Relaxed structures from a DFT study of the aqueous cleavage of the Si-Sn bond of Si(OH)3-SnH3 (a cluster model of SiGeSn) by HF2⁻; 3 further explicit waters

They can include metastable forms and fragments. Learned potentials proposed many of the starting structures.

The reactants' complex (2 F, 13 H, 6 O, 1 Si and 1 Sn atoms, charge -1, singlet), relaxed in B3LYP-D4 in a continuum of water:
23
pbc="F F F"
O -0.2 0.987 -2.027
Si 0.911 0.321 -1.015
O 0.656 0.977 0.483
O 0.773 -1.318 -0.925
Sn 3.247 0.856 -1.934
F -1.741 -1.453 2.062
F -1.641 -2.131 -0.121
O -2.682 0.222 -1.195
O -2.044 1.243 1.335
O 0.829 -0.711 2.566
H -1.15 0.772 -1.816
H 0.833 0.396 1.273
H -0.098 -1.687 -0.633
H 4.481 0.233 -0.912
H 3.504 2.551 -2.059
H 3.498 0.188 -3.497
H -0.102 -1.024 2.496
H -2.632 0.689 -0.328
H -2.455 -0.7 -0.952
H -1.114 1.329 1.035
H -2.059 0.351 1.735
H 0.89 -0.287 3.435
H -1.703 -1.806 0.995

The products' complex (2 F, 13 H, 6 O, 1 Si and 1 Sn atoms, charge -1, singlet), relaxed in B3LYP-D4 in a continuum of water:
23
pbc="F F F"
O -0.573 1.901 -2.294
Si -0.7 1.912 -0.675
O -1.681 0.76 -0.093
O 0.737 1.995 0.073
Sn -1.048 -0.694 3.271
F -1.45 3.298 -0.329
F 1.29 -1.58 -1.518
O 1.244 0.262 -3.299
O 2.011 -0.264 0.573
O -1.106 -1.773 -0.594
H 1.302 -0.475 -2.618
H -1.477 -0.204 -0.281
H -0.029 -1.72 2.351
H -2.653 -0.823 2.695
H -0.503 0.922 3.147
H -0.992 -1.19 4.911
H -1.009 -2.191 0.275
H 2.123 0.669 -3.312
H 1.222 1.145 0.298
H 1.573 -0.703 1.319
H -0.176 -1.743 -0.968
H 1.768 -0.816 -0.228
H 0.127 1.311 -2.703

An intermediate (2 F, 13 H, 6 O, 1 Si and 1 Sn atoms, charge -1, singlet), relaxed in B3LYP-D4 in a continuum of water:
23
pbc="F F F"
O 1.473 -0.335 1.076
Si 0.974 -1.876 0.872
O -0.63 -2.048 0.98
O 1.667 -2.489 -0.452
Sn -1.147 2.295 1.759
F 1.556 -2.766 2.082
F 0.68 -1.831 -2.767
O -0.412 0.2 -2.314
O -2.209 -0.335 -0.362
O 1.406 1.579 -0.973
H -2.258 0.459 0.22
H -1.241 -1.445 0.481
H 1.314 -2.256 -1.352
H 0.178 1.325 2.542
H -1.092 3.502 3.085
H 0.067 3.222 0.788
H 0.959 2.281 -0.457
H 0.257 0.782 -1.837
H 0.145 -0.852 -2.563
H -3.128 -0.58 -0.56
H -1.127 0.017 -1.649
H 1.589 0.891 -0.297
H 0.979 0.258 1.697

An intermediate (2 F, 13 H, 6 O, 1 Si and 1 Sn atoms, charge -1, singlet), relaxed in B3LYP-D4 in a continuum of water:
23
pbc="F F F"
O -1.136 -1.619 -0.082
Si -1.436 -0.164 0.718
O -0.615 1.183 0.184
O -2.397 -0.09 2.084
Sn 0.6 -0.747 2.631
F 2.435 -0.715 -1.547
F -2.728 0.155 -0.324
O 2.108 1.348 0.241
O -0.616 1.532 -2.537
O 0.234 -1.032 -2.438
H -0.477 -2.186 0.346
H -0.715 1.514 -1.553
H -3.328 0.117 1.89
H 0.184 -1.863 3.934
H 2.177 -1.422 2.225
H 1.145 0.599 3.626
H 2.306 0.63 -0.399
H 0.36 1.243 0.341
H 2.35 2.165 -0.22
H -1.511 1.67 -2.881
H -0.104 -0.113 -2.622
H -0.314 -1.339 -1.676
H 1.479 -0.865 -1.942
